Relaxed structures from a DFT study of gaseous MoCpMe(CO); name: carbonyl(cyclopentadienyl)(methyl)molybdenum

They can include metastable forms and fragments. An ion may have rearranged or come apart. Learned potentials proposed many of the starting structures.

The neutral form of MoCpMe(CO) (7 C, 8 H, 1 Mo and 1 O atoms, triplet), relaxed in ωB97X-D3(BJ):
17
pbc="F F F"
Mo 0.439 0.259 -0.367
C -0.461 -1.559 0.769
C 0.282 -0.802 1.727
C -0.31 0.476 1.861
C -1.396 0.557 0.931
C -1.49 -0.713 0.266
H -0.262 -2.588 0.471
H 1.16 -1.154 2.27
H 0.024 1.269 2.529
H -2.082 1.395 0.812
H -2.233 -0.983 -0.485
C 1.031 -0.348 -2.328
H 0.791 0.369 -3.133
H 0.694 -1.351 -2.645
H 2.143 -0.378 -2.267
C 0.797 2.207 -0.3
O 0.873 3.343 -0.111

The cation of MoCpMe(CO) (7 C, 8 H, 1 Mo and 1 O atoms, charge +1, doublet), relaxed in ωB97X-D3(BJ):
17
pbc="F F F"
Mo 0.292 -0.097 -0.477
C 0.4 -0.731 1.712
C -0.162 0.575 1.606
C -1.403 0.457 0.869
C -1.577 -0.92 0.539
C -0.476 -1.647 1.068
H 1.343 -0.983 2.201
H 0.233 1.48 2.067
H -2.118 1.256 0.673
H -2.411 -1.34 -0.025
H -0.308 -2.721 0.959
C 1.301 0.089 -2.212
H 1.67 0.805 -2.951
H 0.575 -0.634 -2.678
H 2.149 -0.488 -1.749
C 0.264 1.884 -0.742
O 0.228 3.012 -0.86

The anion of MoCpMe(CO) (7 C, 8 H, 1 Mo and 1 O atoms, charge -1, doublet), relaxed in ωB97X-D3(BJ):
17
pbc="F F F"
Mo 0.403 0.419 -0.308
C 0.153 -0.766 1.752
C -0.607 0.434 1.839
C -1.618 0.379 0.828
C -1.482 -0.879 0.152
C -0.413 -1.607 0.743
H 1.013 -1.014 2.377
H -0.44 1.254 2.537
H -2.389 1.129 0.65
H -2.111 -1.227 -0.67
H -0.06 -2.596 0.451
C 1.383 -0.242 -2.172
H 1.26 0.402 -3.063
H 1.215 -1.294 -2.482
H 2.463 -0.158 -1.901
C 0.605 2.288 -0.405
O 0.624 3.479 -0.329
